Relaxed structures: Fm-3m Pb(111) on P42/ncm AuI(001)

5 cells of Pb(111) on 3 of AuI(001), with [1-21] along [110]; the film is strained by +3.4% and −0.5% in the plane and −1.6% along its normal. The learned potential PET-MAD placed the film on the substrate, for up to three pairs of terminations. DFT then relaxed up to 6 Å on each side of the interface, with the rest of the substrate held and the rest of the film rigid, and the same atoms of each slab alone.

The interface (Au18I18Pb25), relaxed in r2SCAN+rVV10:
61
Lattice="4.2777 4.2777 0 -8.5554 4.2777 0 0 0 46.08" pbc="T T F"
I -4.277 2.143 6.623
I 0 2.143 6.623
I -4.277 6.42 6.623
Au 1.066 1.072 8.787
Au -5.343 3.21 8.788
Au -1.066 3.21 8.788
Au -3.211 5.349 8.787
Au 1.066 5.349 8.787
Au -5.343 7.488 8.788
I -6.416 4.278 10.948
I -2.139 4.278 10.948
I 2.139 4.278 10.948
I -4.278 2.139 13.655
I 0 2.139 13.655
I -4.278 6.417 13.655
Au -1.069 1.069 15.801
Au -3.208 3.208 15.801
Au 1.069 3.208 15.801
Au -5.347 5.347 15.801
Au -1.069 5.347 15.801
Au -3.208 7.486 15.801
I -6.416 4.278 17.948
I -2.139 4.278 17.948
I 2.139 4.278 17.948
I 0.006 2.139 20.676
I -4.279 6.407 20.677
I 0.002 6.414 20.679
Au -5.368 3.216 22.817
Au -1.083 3.22 22.815
Au 3.196 3.216 22.817
Au -7.473 5.324 22.816
Au -3.198 5.316 22.814
Au 1.08 5.325 22.82
I -6.437 4.254 25.004
I -2.155 4.254 25.003
I 2.149 4.28 25.001
Pb -2.441 2.302 28.303
Pb 0.941 3.14 28.308
Pb -4.955 4.912 28.319
Pb -1.542 5.778 28.317
Pb -4.16 8.305 28.305
Pb -4.348 2.963 30.983
Pb -0.941 3.821 30.976
Pb 2.481 4.669 30.967
Pb -6.921 5.527 30.972
Pb -3.498 6.39 30.98
Pb -0.22 2 33.754
Pb -6.209 3.711 33.754
Pb -2.787 4.566 33.754
Pb 0.635 5.422 33.754
Pb -5.354 7.133 33.754
Pb -2.191 2.6 36.638
Pb 1.232 3.455 36.638
Pb -8.179 4.311 36.638
Pb -4.757 5.166 36.638
Pb -1.335 6.022 36.638
Pb -4.16 3.194 39.342
Pb -0.738 4.05 39.342
Pb 2.684 4.905 39.342
Pb -6.727 5.761 39.342
Pb -3.305 6.617 39.342

The strained slab of Fm-3m Pb(111) alone (Pb25), relaxed in r2SCAN+rVV10:
25
Lattice="4.2777 4.2777 0 -8.5554 4.2777 0 0 0 25.6" pbc="T T F"
Pb -2.482 2.263 7.353
Pb 0.938 3.118 7.353
Pb -5.05 4.83 7.352
Pb -1.627 5.686 7.353
Pb -4.196 8.253 7.353
Pb -4.417 2.887 9.989
Pb -0.995 3.744 9.989
Pb 2.427 4.599 9.989
Pb -6.983 5.454 9.989
Pb -3.562 6.31 9.989
Pb -0.317 1.864 12.789
Pb -6.306 3.576 12.789
Pb -2.883 4.431 12.789
Pb 0.539 5.287 12.789
Pb -5.45 6.998 12.789
Pb -2.287 2.465 15.672
Pb 1.135 3.32 15.672
Pb -8.276 4.176 15.672
Pb -4.854 5.031 15.672
Pb -1.431 5.887 15.672
Pb -4.257 3.059 18.377
Pb -0.834 3.915 18.377
Pb 2.588 4.77 18.377
Pb -6.823 5.626 18.377
Pb -3.401 6.481 18.377
